Relaxed structures from a DFT study of an O vacancy in amorphous In-Ga-Zn oxide (In:Ga:Zn = 2:1:1)

They can include metastable forms and reference structures, such as a clean host or a free molecule. Learned potentials proposed many of the starting structures, and made any amorphous part.

A periodic cell (Ga18In36O98Zn18, charge +2), relaxed in r2SCAN:
170
Lattice="13.0108 0 0 0 13.0108 0 0 0 13.0108" pbc="T T T"
O 7.193 3.343 0.166
Zn 8.077 5.053 0.182
O 8.986 6.824 0.189
O 11.776 6.818 0.433
Zn 10.128 10.361 0.408
O 5.915 11.133 0.366
Zn 4.371 3.08 0.678
O 12.921 4.027 0.676
O 6.274 7.329 0.802
In 1.319 10.813 0.85
In 11.65 12.991 0.805
O 5.393 1.272 0.9
Ga 7.242 1.638 0.903
Ga 0.295 5.814 1.031
O 3.319 9.752 1.236
O 2.834 2.143 1.333
Zn 11.068 3.298 1.258
O 4.504 4.849 1.276
O 9.602 4.59 1.403
O 0.47 8.906 1.496
Zn 1.065 2.7 1.691
Zn 2.261 7.993 1.655
In 10.212 6.619 1.947
In 3.584 0.4 2.043
O 13.004 1.083 1.984
O 12.549 11.345 2.047
O 10.223 9.479 2.183
Zn 6.45 11.262 2.221
O 10.105 12.378 2.245
O 1.545 6.258 2.339
O 8.143 1.796 2.473
O 2.116 11.885 2.575
In 6.798 7.64 2.783
Zn 12.155 9.577 2.793
Ga 5.009 4.892 3.012
O 11.884 5.782 2.96
Ga 0.447 12.658 2.989
Zn 9.768 0.983 3.149
O 10.734 2.747 3.135
In 8.66 3.755 3.079
O 5.874 9.517 3.107
O 4.858 12.097 3.079
O 8.572 6.591 3.319
In 3.59 10.351 3.329
Ga 9.595 10.895 3.262
O 6.679 4.181 3.408
O 1.083 3.409 3.541
O 5.17 6.631 3.603
O 2.773 8.424 3.661
O 7.834 11.352 3.667
In 0.462 6.874 3.934
O 4.149 3.687 4.095
In 12.177 3.961 4.126
O 2.979 0.994 4.275
Ga 2.566 2.827 4.441
O 12.828 8.741 4.474
Zn 5.953 2.962 4.709
Ga 4.01 7.573 4.685
O 0.096 12.6 4.729
Ga 6.584 9.954 4.809
O 10.388 10.624 4.938
O 9.385 4.302 5.017
O 9.704 0.676 5.149
O 7.89 8.732 5.113
In 4.724 12.883 5.13
O 6.354 1.162 5.159
Ga 8.809 6.135 5.156
O 3.28 11.262 5.328
Zn 1.889 12.7 5.443
O 12.941 5.614 5.558
O 5.074 8.877 5.588
In 7.858 12.752 5.644
In 11.464 12.178 5.838
O 10.18 7.104 5.937
O 6.207 11.422 5.858
O 12.092 3.003 5.986
In 10.126 2.524 6.076
O 7.337 5.998 6.22
O 3.879 6.496 6.186
Ga 0.372 9.163 6.168
O 2.375 3.175 6.274
In 9.381 9.306 6.402
O 5.707 3.537 6.593
Ga 11.68 6.434 6.734
O 2.129 8.959 6.663
In 5.881 7.334 6.955
In 3.934 10.148 7.042
O 12.55 10.602 6.986
O 4.095 0.458 7.142
O 1.22 0.116 7.173
In 0.562 4.087 7.151
In 3.884 4.555 7.18
O 8.888 11.4 7.218
O 12.763 7.808 7.355
O 11.162 0.31 7.572
In 5.526 1.763 7.708
In 7.242 4.528 7.75
O 7.28 0.559 7.751
O 9.082 2.892 7.804
In 2.443 1.572 7.928
In 2.617 7.372 7.922
O 2.076 5.395 8.022
O 11.818 5.156 8.125
O 7.253 8.444 8.093
O 4.495 8.413 8.281
O 10.016 8.674 8.289
O 5.492 5.668 8.395
In 0.83 11.573 8.418
Zn 7.167 11.713 8.386
O 5.389 10.893 8.529
Ga 10.02 12.21 8.504
O 0.794 2.648 8.657
O 3.791 2.996 8.744
Zn 12.393 1.323 8.807
Zn 8.667 7.299 8.803
O 2.783 10.824 8.845
O 8.728 5.411 8.911
In 11.96 8.96 8.94
Ga 8.208 1.701 9.002
O 6.639 2.824 9.136
Ga 6.068 9.248 9.316
In 10.164 3.982 9.424
O 10.862 10.94 9.529
O 9.073 0.206 9.727
Zn 12.738 5.762 9.756
O 0.442 10.056 9.801
Ga 4.24 11.754 9.792
O 0.093 12.849 9.929
O 2.238 7.799 9.991
O 7.559 10.579 9.984
O 11.334 2.31 10.127
O 3.216 0.328 10.17
Zn 5.437 6.376 10.181
Ga 2.26 9.636 10.402
In 2.871 3.599 10.536
O 12.167 7.476 10.503
In 9.453 9.803 10.546
O 8.696 2.763 10.616
O 1.183 4.944 10.747
O 8.99 7.778 10.71
O 5.745 12.651 10.671
O 5.957 8.157 10.792
O 11.241 4.88 11.022
In 6.682 3.453 11.148
O 3.96 10.371 11.094
Zn 12.081 11.429 11.121
Ga 2.229 6.437 11.247
O 3.88 5.62 11.275
In 1.531 0.307 11.417
In 9.795 1.145 11.533
O 1.486 2.356 11.603
O 4.611 2.854 11.648
In 12.602 3.26 11.612
O 6.699 5.506 11.603
In 10.508 6.713 11.687
In 7.257 11.711 11.843
In 4.606 0.777 11.936
O 11.234 9.602 11.983
O 1.566 9.673 12.113
O 10.5 12.207 12.241
In 7.453 8.044 12.255
In 12.939 8.43 12.421
O 8.411 9.997 12.489
O 7.945 0.556 12.571
O 0.298 12.202 12.602
O 1.437 6.867 12.833
O 11.209 1.957 12.892
Zn 5.2 5.917 12.902
Ga 4.184 10.708 12.898
O 3.285 12.442 12.989

A periodic cell (Ga18In36O98Zn18, charge +2), relaxed in HSE06:
170
Lattice="13.0108 0 0 0 13.0108 0 0 0 13.0108" pbc="T T T"
O 3.309 12.414 0.026
O 7.181 3.305 0.138
Zn 8.063 5.026 0.143
O 8.998 6.797 0.166
Zn 10.138 10.357 0.413
O 5.934 11.095 0.388
O 11.771 6.816 0.459
Zn 4.379 3.068 0.675
O 12.915 4.033 0.663
O 6.294 7.324 0.78
In 1.342 10.839 0.834
In 11.659 12.996 0.795
O 5.396 1.254 0.893
Ga 7.241 1.615 0.888
Ga 0.316 5.82 0.963
O 2.844 2.127 1.331
Zn 11.054 3.287 1.259
O 4.52 4.839 1.273
O 3.315 9.764 1.251
O 9.556 4.556 1.395
O 0.477 8.937 1.474
Zn 1.075 2.697 1.679
Zn 2.238 8.03 1.736
In 10.18 6.547 1.936
In 3.591 0.392 2.046
O 13 1.091 1.964
O 12.573 11.362 2.024
O 10.237 9.533 2.199
O 1.462 6.294 2.341
Zn 6.461 11.259 2.251
O 10.147 12.411 2.265
O 8.133 1.79 2.458
O 2.118 11.897 2.586
In 6.779 7.637 2.754
Zn 12.166 9.596 2.777
Ga 5.012 4.891 3.01
O 11.781 5.739 3.028
Ga 0.448 12.674 2.971
O 10.721 2.754 3.134
In 8.633 3.731 3.074
O 5.919 9.509 3.131
O 4.858 12.096 3.092
Zn 9.75 0.991 3.173
O 8.553 6.627 3.311
In 3.595 10.375 3.336
Ga 9.617 10.935 3.275
O 6.67 4.175 3.407
O 1.08 3.398 3.535
O 5.165 6.633 3.584
O 2.829 8.458 3.67
O 7.86 11.378 3.682
In 0.34 6.836 3.926
O 4.146 3.692 4.086
In 12.18 3.919 4.122
O 2.996 0.999 4.277
Ga 2.572 2.828 4.425
O 12.856 8.737 4.459
Zn 5.94 2.968 4.724
Ga 4.041 7.585 4.694
O 0.103 12.647 4.71
Ga 6.606 9.951 4.835
O 9.311 4.292 5.003
O 10.41 10.663 4.954
Ga 8.794 6.145 5.145
In 4.738 12.886 5.14
O 9.676 0.714 5.173
O 6.357 1.163 5.159
O 7.922 8.76 5.164
O 3.31 11.261 5.345
Zn 1.901 12.682 5.422
O 12.931 5.606 5.567
O 5.1 8.876 5.612
In 7.857 12.764 5.655
In 11.512 12.185 5.843
O 10.184 7.081 5.917
O 6.221 11.433 5.857
O 12.05 3.027 5.989
In 10.084 2.568 6.058
O 2.366 3.207 6.249
O 7.338 6.012 6.233
O 3.909 6.503 6.188
Ga 0.388 9.148 6.162
In 9.42 9.335 6.398
O 5.699 3.546 6.611
Ga 11.669 6.433 6.739
O 2.139 8.952 6.674
In 5.89 7.339 6.975
O 12.598 10.612 6.957
O 4.096 0.51 7.12
In 0.548 4.111 7.138
In 3.937 10.139 7.058
O 1.258 0.09 7.165
In 3.884 4.57 7.183
O 8.879 11.405 7.23
O 12.745 7.817 7.344
O 11.187 0.264 7.574
In 5.524 1.78 7.723
O 7.26 0.566 7.77
In 2.425 1.618 7.829
O 9.086 2.895 7.81
In 7.232 4.546 7.756
In 2.638 7.375 7.918
O 2.079 5.413 7.982
O 11.819 5.164 8.126
O 7.243 8.426 8.13
O 4.495 8.414 8.289
O 10.042 8.662 8.254
O 5.49 5.671 8.399
In 0.844 11.567 8.412
Zn 7.164 11.708 8.392
Ga 10.026 12.196 8.502
O 0.781 2.642 8.594
O 5.385 10.885 8.55
O 3.759 2.999 8.735
Zn 12.382 1.326 8.799
Zn 8.687 7.304 8.803
O 8.728 5.406 8.907
In 11.962 8.945 8.946
O 2.786 10.818 8.866
Ga 8.212 1.702 8.995
O 6.639 2.834 9.135
Ga 6.071 9.243 9.334
In 10.144 3.98 9.439
O 10.848 10.916 9.531
O 9.098 0.219 9.71
Zn 12.727 5.756 9.762
O 0.439 10.049 9.779
Ga 4.241 11.728 9.833
O 0.085 12.838 9.906
O 2.243 7.799 9.98
O 7.564 10.584 10.005
O 11.333 2.329 10.118
O 3.223 0.29 10.238
Zn 5.443 6.37 10.19
Ga 2.256 9.63 10.402
In 2.863 3.58 10.534
O 12.174 7.477 10.513
O 8.685 2.744 10.617
In 9.451 9.813 10.568
O 1.2 4.939 10.716
O 9.022 7.791 10.712
O 5.735 12.629 10.717
O 5.98 8.148 10.806
O 11.229 4.887 11.026
In 6.659 3.425 11.141
O 3.962 10.345 11.118
Zn 12.086 11.419 11.115
Ga 2.23 6.431 11.22
O 3.877 5.62 11.274
In 1.498 0.323 11.378
In 9.782 1.13 11.53
O 1.451 2.361 11.574
O 4.591 2.828 11.64
In 12.571 3.253 11.613
O 6.691 5.466 11.598
In 10.529 6.728 11.694
In 7.244 11.691 11.865
In 4.58 0.755 11.956
O 11.241 9.594 11.989
O 1.55 9.692 12.101
O 10.521 12.213 12.239
In 7.477 8.04 12.251
In 12.947 8.442 12.431
O 8.419 9.986 12.493
O 7.963 0.517 12.584
O 0.315 12.223 12.592
O 1.418 6.86 12.794
O 11.193 1.958 12.877
Zn 5.191 5.921 12.897
Ga 4.201 10.697 12.918

A periodic cell (Ga18In36O98Zn18, charge +2), relaxed in r2SCAN:
170
Lattice="13.0108 0 0 0 13.0108 0 0 0 13.0108" pbc="T T T"
O 7.275 3.32 0.244
O 5.831 10.442 0.174
In 12.193 0.625 0.289
Zn 8.04 5.108 0.293
Zn 5.27 6.265 0.252
O 8.901 6.884 0.3
O 11.643 7.105 0.469
Zn 10.297 11.045 0.533
In 1.791 10.981 0.558
Zn 4.521 3.205 0.698
O 12.866 4.203 0.697
O 5.416 1.261 0.917
Ga 7.263 1.582 0.945
Ga 0.12 6.014 1.013
O 6.362 7.654 1.115
O 3.325 9.725 1.286
Zn 1.28 3.064 1.405
Zn 11.132 3.48 1.438
O 4.534 4.973 1.407
O 9.613 4.704 1.473
Zn 2.824 7.853 1.54
O 3.031 2.462 1.781
O 12.928 10.428 1.806
In 3.556 0.462 2.01
O 1.582 6.541 2.035
In 10.213 6.715 2.136
Zn 5.976 10.663 2.064
O 12.113 0.481 2.318
O 8.463 1.549 2.337
O 10.021 11.667 2.334
O 1.967 11.972 2.513
O 10.304 8.755 2.72
Ga 0.063 12.002 2.789
Zn 10.109 0.594 2.917
In 8.641 3.566 2.931
O 12.134 5.939 2.864
Zn 12.098 9.253 3.011
O 7.595 9.956 3.028
O 4.797 12.032 2.959
In 7.03 7.762 3.083
O 6.549 3.811 3.175
Ga 5.049 4.885 3.155
O 10.731 2.955 3.321
O 0.965 3.355 3.349
Ga 9.387 10.26 3.328
O 5.221 9.311 3.401
In 3.328 10.364 3.382
O 8.551 6.354 3.487
O 5.428 6.581 3.834
O 2.726 8.203 3.795
In 0.935 6.838 3.962
O 3.024 0.985 4.208
Ga 2.516 2.816 4.172
In 12.234 4.188 4.19
O 3.86 4.121 4.347
O 12.967 8.576 4.556
O 0 11.927 4.6
Ga 4.213 7.675 4.723
Ga 6.358 9.881 4.798
Zn 6.604 3.099 4.936
In 4.785 12.905 5.02
O 9.79 0.551 5.102
O 8.599 3.783 5.073
O 9.892 10.579 5.112
Ga 8.808 5.728 5.224
Zn 1.771 12.648 5.151
O 6.423 1.23 5.292
O 7.572 8.58 5.312
O 3.276 11.274 5.32
O 10.601 5.766 5.513
O 6.416 11.531 5.511
O 0.328 5.585 5.566
In 11.342 11.993 5.797
In 10.111 2.524 5.9
O 5.023 8.965 5.884
In 7.926 12.897 5.923
O 12.057 3.066 5.994
O 2.212 3.022 6.079
Ga 0.435 9.048 6.243
O 4.027 6.565 6.273
In 3.802 4.461 6.54
O 7.616 6.106 6.52
O 5.818 3.718 6.587
Ga 11.845 6.279 6.705
In 8.855 9.477 6.693
O 2.158 8.903 6.84
O 1.205 0.013 6.944
O 4.213 0.429 7.044
O 12.462 10.442 7.023
In 6.008 7.418 7.081
In 0.583 3.975 7.176
In 3.836 10.206 7.164
O 12.786 7.698 7.374
O 8.717 11.498 7.446
O 11.27 0.117 7.6
In 5.531 1.889 7.634
In 2.483 1.451 7.681
O 9.21 2.893 7.805
O 10.075 8.262 7.821
O 7.245 0.67 7.879
In 7.248 4.64 7.978
O 2.268 5.255 7.979
In 2.83 7.281 8.039
O 11.988 5.117 8.206
O 7.345 8.64 8.235
In 0.705 11.611 8.327
O 3.818 2.985 8.389
O 4.566 8.486 8.493
O 0.945 2.499 8.643
O 5.755 5.947 8.62
O 5.362 10.99 8.609
Ga 10.007 12.253 8.594
Zn 12.372 1.354 8.826
In 11.798 8.977 8.761
Zn 7.081 11.989 8.826
Zn 8.724 7.329 8.91
O 2.668 10.923 8.861
Ga 8.236 1.848 9.042
O 6.617 2.924 9.176
O 8.775 5.453 9.186
In 10.282 4.042 9.363
Ga 6.075 9.36 9.441
O 10.734 10.819 9.484
O 9.066 0.293 9.76
In 2.788 4.105 9.787
O 0.292 10.085 9.789
Zn 12.755 5.893 9.946
Ga 4.145 11.763 9.877
O 0.118 12.878 9.907
O 2.131 7.828 9.98
O 3.237 0.422 10.107
O 11.353 2.359 10.127
O 7.534 10.638 10.188
Ga 2.077 9.659 10.338
Zn 5.483 6.522 10.408
O 11.867 7.593 10.421
O 8.659 2.861 10.649
O 0.976 4.574 10.646
O 3.734 5.645 10.828
O 8.907 7.98 10.819
O 5.68 12.602 10.76
In 9.473 9.975 10.868
O 11.167 4.982 11.069
O 5.869 8.451 11.116
O 3.708 10.363 11.122
Zn 12.142 11.445 11.068
In 6.639 3.563 11.232
In 1.593 0.413 11.356
Ga 2.536 6.825 11.535
In 9.677 1.285 11.599
In 12.528 3.409 11.646
O 4.636 2.94 11.703
In 10.316 6.704 11.752
In 4.59 0.887 11.921
O 6.572 5.603 11.857
In 7.09 11.675 12.039
O 11.227 9.92 12.148
In 12.739 8.483 12.19
O 1.496 9.482 12.15
O 10.725 12.556 12.21
O 0.96 6.718 12.424
O 0.774 1.923 12.536
Ga 4.479 9.367 12.505
O 0.414 12.112 12.51
O 7.895 0.496 12.589
In 7.524 8.337 12.563
O 3.793 7.609 12.773
O 8.547 10.255 12.757
O 10.983 2.308 12.929
O 3.069 12.845 12.974

A periodic cell (Ga18In36O98Zn18, charge +2), relaxed in HSE06:
170
Lattice="13.0108 0 0 0 13.0108 0 0 0 13.0108" pbc="T T T"
O 3.063 12.841 0.012
O 7.318 3.285 0.245
O 5.829 10.451 0.193
In 12.18 0.628 0.277
Zn 8.047 5.089 0.3
Zn 5.271 6.259 0.255
O 8.916 6.864 0.284
O 11.648 7.113 0.463
Zn 10.286 11.035 0.528
In 1.779 10.977 0.58
Zn 4.537 3.174 0.727
O 12.854 4.21 0.676
O 5.431 1.229 0.952
Ga 7.272 1.554 0.951
Ga 0.115 6.015 1.004
O 6.381 7.649 1.094
O 3.316 9.729 1.292
Zn 1.273 3.039 1.375
Zn 11.107 3.491 1.407
O 4.57 4.951 1.412
O 9.591 4.712 1.512
Zn 2.818 7.858 1.543
O 3.032 2.446 1.822
O 12.939 10.435 1.819
In 3.558 0.445 2.036
O 1.555 6.564 2.038
In 10.204 6.718 2.144
Zn 5.992 10.676 2.083
O 12.104 0.464 2.293
O 8.467 1.532 2.342
O 10.009 11.641 2.339
O 1.97 11.961 2.541
O 10.32 8.749 2.725
Ga 0.064 12.008 2.791
Zn 10.1 0.56 2.919
In 8.65 3.53 2.942
O 12.121 5.935 2.852
Zn 12.107 9.256 3.018
O 7.605 9.935 3.049
O 4.795 12.026 2.98
In 7.009 7.778 3.062
O 6.578 3.827 3.204
Ga 5.078 4.891 3.158
O 10.742 2.954 3.296
O 0.969 3.347 3.317
Ga 9.395 10.24 3.349
O 5.234 9.316 3.411
In 3.345 10.361 3.391
O 8.536 6.413 3.484
O 5.421 6.598 3.813
O 2.735 8.203 3.793
In 0.918 6.851 3.954
Ga 2.542 2.818 4.103
In 12.248 4.172 4.141
O 3.036 0.985 4.216
O 3.875 4.124 4.326
O 13.001 8.594 4.557
O 12.991 11.953 4.597
Ga 4.213 7.674 4.726
Ga 6.357 9.882 4.82
Zn 6.614 3.09 4.96
In 4.798 12.913 5.03
O 9.782 0.552 5.132
O 8.622 3.792 5.067
O 9.915 10.572 5.128
Zn 1.778 12.617 5.141
O 6.447 1.214 5.25
Ga 8.781 5.75 5.208
O 3.296 11.266 5.331
O 7.572 8.608 5.365
O 0.3 5.597 5.533
O 10.558 5.858 5.511
O 6.422 11.538 5.51
In 11.349 11.986 5.812
In 10.11 2.525 5.892
O 5.013 8.965 5.886
In 7.915 12.911 5.942
O 2.202 3.067 6.026
O 12.035 3.106 5.952
O 4.038 6.563 6.268
Ga 0.441 9.046 6.254
In 3.795 4.473 6.5
O 7.542 6.077 6.471
O 5.789 3.697 6.601
Ga 11.827 6.29 6.682
In 8.858 9.502 6.712
O 2.159 8.893 6.856
O 1.231 13.007 6.94
O 4.205 0.49 7.021
O 12.497 10.453 7.034
In 0.56 4.002 7.124
In 6.018 7.441 7.077
In 3.831 10.198 7.177
O 12.75 7.71 7.362
O 8.715 11.517 7.451
O 11.292 0.088 7.611
In 2.454 1.508 7.563
In 5.499 1.911 7.697
O 9.246 2.853 7.802
O 7.21 0.684 7.893
O 2.255 5.281 7.937
O 10.065 8.329 7.867
In 7.203 4.665 7.974
In 2.856 7.287 8.039
O 11.975 5.121 8.172
O 7.341 8.633 8.252
In 0.725 11.628 8.342
O 3.774 2.996 8.387
O 4.568 8.498 8.485
O 0.928 2.523 8.56
O 5.748 5.983 8.619
O 5.359 10.987 8.63
Ga 10.012 12.254 8.6
Zn 12.387 1.36 8.839
In 11.812 8.995 8.764
Zn 7.078 11.993 8.845
Zn 8.734 7.332 8.919
O 2.675 10.922 8.874
Ga 8.237 1.853 9.027
O 8.781 5.442 9.106
O 6.623 2.953 9.177
In 10.269 4.035 9.345
Ga 6.078 9.354 9.449
O 10.735 10.828 9.501
O 9.064 0.299 9.75
In 2.721 4.14 9.726
O 0.3 10.094 9.787
Zn 12.718 5.887 9.912
Ga 4.15 11.746 9.911
O 0.149 12.891 9.918
O 2.154 7.834 9.979
O 11.356 2.38 10.115
O 3.261 0.39 10.198
O 7.549 10.631 10.195
Ga 2.08 9.659 10.345
Zn 5.472 6.493 10.421
O 11.877 7.601 10.419
O 8.65 2.839 10.644
O 0.934 4.562 10.618
O 3.7 5.622 10.813
O 8.93 7.969 10.825
O 5.691 12.576 10.796
In 9.482 9.96 10.863
O 11.137 4.987 11.048
O 5.884 8.444 11.121
O 3.714 10.341 11.136
Zn 12.152 11.446 11.076
In 6.645 3.529 11.255
In 1.602 0.409 11.39
Ga 2.539 6.831 11.532
In 9.657 1.27 11.598
In 12.503 3.412 11.638
O 4.695 2.88 11.755
In 10.34 6.713 11.762
O 6.563 5.567 11.857
In 4.601 0.843 11.965
In 7.1 11.645 12.046
O 11.231 9.912 12.142
In 12.745 8.482 12.181
O 1.481 9.5 12.153
O 10.725 12.559 12.21
O 0.97 6.728 12.428
O 0.757 1.928 12.535
In 7.541 8.31 12.546
Ga 4.487 9.367 12.526
O 0.418 12.123 12.528
O 7.907 0.457 12.608
O 8.547 10.222 12.743
O 3.795 7.606 12.773
O 10.972 2.303 12.906

A periodic cell (Ga18In36O98Zn18), relaxed in r2SCAN:
170
Lattice="13.0108 0 0 0 13.0108 0 0 0 13.0108" pbc="T T T"
In 12.291 0.611 0.144
Zn 8.025 5.181 0.222
Zn 5.197 6.256 0.205
O 8.88 6.949 0.247
O 5.837 10.296 0.172
O 7.395 3.351 0.256
O 11.638 6.836 0.391
Zn 10.511 11.097 0.672
O 12.832 4.081 0.768
In 1.293 10.641 0.769
O 5.425 1.414 1.035
Ga 7.261 1.651 0.962
Ga 0.186 5.867 1.137
O 6.384 7.535 1.094
O 3.22 9.736 1.245
Zn 4.586 3.123 1.258
Zn 2.381 7.806 1.289
O 9.626 4.753 1.418
O 4.513 4.968 1.421
Zn 11.063 3.4 1.473
O 0.543 8.756 1.486
Zn 1.045 2.757 1.636
O 12.347 11.173 1.837
In 3.516 0.372 1.855
O 12.91 1.087 2.031
O 2.933 2.382 1.997
In 10.24 6.777 2.058
Zn 5.978 10.646 2.057
O 1.712 6.221 2.197
O 9.736 11.793 2.37
O 8.273 1.717 2.479
O 1.945 11.892 2.458
O 10.374 8.856 2.582
Zn 12.238 9.388 2.771
Ga 0.155 12.493 2.832
In 8.577 3.777 2.912
O 12.116 6.004 2.873
O 4.783 12.026 2.885
In 7.018 7.762 3.039
O 7.599 9.908 2.998
O 6.467 3.896 3.148
Zn 9.453 0.448 3.155
Ga 4.983 5.011 3.198
Ga 9.396 10.243 3.32
O 10.635 3.093 3.412
O 5.207 9.324 3.383
In 3.297 10.347 3.353
O 0.936 3.406 3.502
O 8.566 6.371 3.455
O 5.421 6.652 3.884
In 0.88 6.984 3.907
O 2.657 8.313 3.894
O 3.014 0.947 4.238
Ga 2.53 2.794 4.154
In 12.21 4.289 4.201
O 3.863 4.125 4.353
O 12.903 8.722 4.516
O 12.974 12.345 4.613
Ga 4.164 7.741 4.724
Ga 6.366 9.879 4.775
Zn 6.561 3.111 4.881
In 4.775 12.928 4.971
O 8.514 3.871 5.072
O 9.885 10.608 5.099
O 9.688 0.574 5.151
Ga 8.79 5.804 5.227
O 6.427 1.254 5.323
O 7.604 8.611 5.297
O 3.279 11.296 5.311
Zn 1.807 12.727 5.255
O 6.414 11.554 5.429
O 10.574 5.812 5.527
O 0.296 5.672 5.557
In 10.069 2.608 5.785
In 11.331 12.019 5.805
O 5.03 9.006 5.874
O 12.02 3.098 5.981
In 7.872 12.882 6.049
O 2.25 3 6.103
Ga 0.412 9.091 6.212
O 3.992 6.603 6.253
O 5.8 3.761 6.537
In 3.789 4.486 6.528
O 7.583 6.169 6.503
Ga 11.845 6.326 6.697
In 8.866 9.493 6.704
O 2.128 8.985 6.856
O 1.234 0.081 7.032
O 4.248 0.455 7.012
O 12.463 10.51 6.964
In 0.58 3.966 7.077
In 5.98 7.46 7.077
In 3.853 10.256 7.17
O 12.784 7.747 7.37
O 8.753 11.495 7.475
O 11.296 0.104 7.634
In 5.548 1.934 7.585
In 2.558 1.436 7.82
O 9.241 2.862 7.756
O 10.098 8.257 7.799
O 7.211 0.653 7.941
In 7.226 4.687 7.945
O 2.206 5.304 7.901
In 2.805 7.327 7.985
O 11.98 5.128 8.166
O 7.353 8.67 8.209
In 0.722 11.607 8.313
O 3.849 3.049 8.418
O 4.55 8.527 8.455
O 5.693 5.955 8.562
O 5.402 11.007 8.641
Ga 10.041 12.236 8.63
O 0.994 2.604 8.678
In 11.789 8.962 8.807
Zn 12.434 1.361 8.882
Zn 8.724 7.376 8.927
O 2.697 10.94 8.876
Ga 8.259 1.862 9.015
Zn 7.074 12.06 9.032
O 6.666 2.973 9.085
O 8.788 5.478 9.122
In 10.277 4.031 9.301
Ga 6.09 9.356 9.451
O 10.753 10.802 9.536
In 2.582 4.138 9.657
O 0.324 10.069 9.71
O 9.058 0.278 9.77
O 3.296 0.483 9.908
Zn 12.682 5.92 9.875
Ga 4.186 11.788 9.914
O 0.186 12.87 9.908
O 2.162 7.773 9.957
O 11.348 2.37 10.106
Ga 2.11 9.629 10.299
O 7.563 10.635 10.28
Zn 5.483 6.442 10.384
O 11.921 7.605 10.478
O 8.646 2.822 10.639
O 0.914 4.718 10.69
O 3.722 5.486 10.828
O 8.975 8.047 10.792
O 5.705 12.629 10.808
O 11.112 4.966 11.01
O 5.979 8.303 10.991
In 9.544 10.037 11.019
O 3.768 10.335 11.089
Zn 12.279 11.357 11.072
In 1.748 0.379 11.318
In 6.602 3.423 11.26
Ga 2.554 6.734 11.489
In 9.668 1.258 11.614
In 4.775 1.3 11.71
In 12.496 3.451 11.664
In 10.305 6.702 11.711
O 6.507 5.477 11.831
O 1.499 9.456 12.041
In 7.061 11.663 12.122
O 11.337 9.9 12.235
O 10.776 12.523 12.192
O 0.765 1.919 12.283
In 12.792 8.351 12.4
In 7.456 8.4 12.542
O 0.577 12.076 12.464
O 1.146 6.678 12.639
O 7.913 0.476 12.699
O 3.779 7.614 12.709
Ga 4.237 9.465 12.659
O 3.317 0.204 12.752
O 10.957 2.261 12.937
O 8.563 10.279 12.854
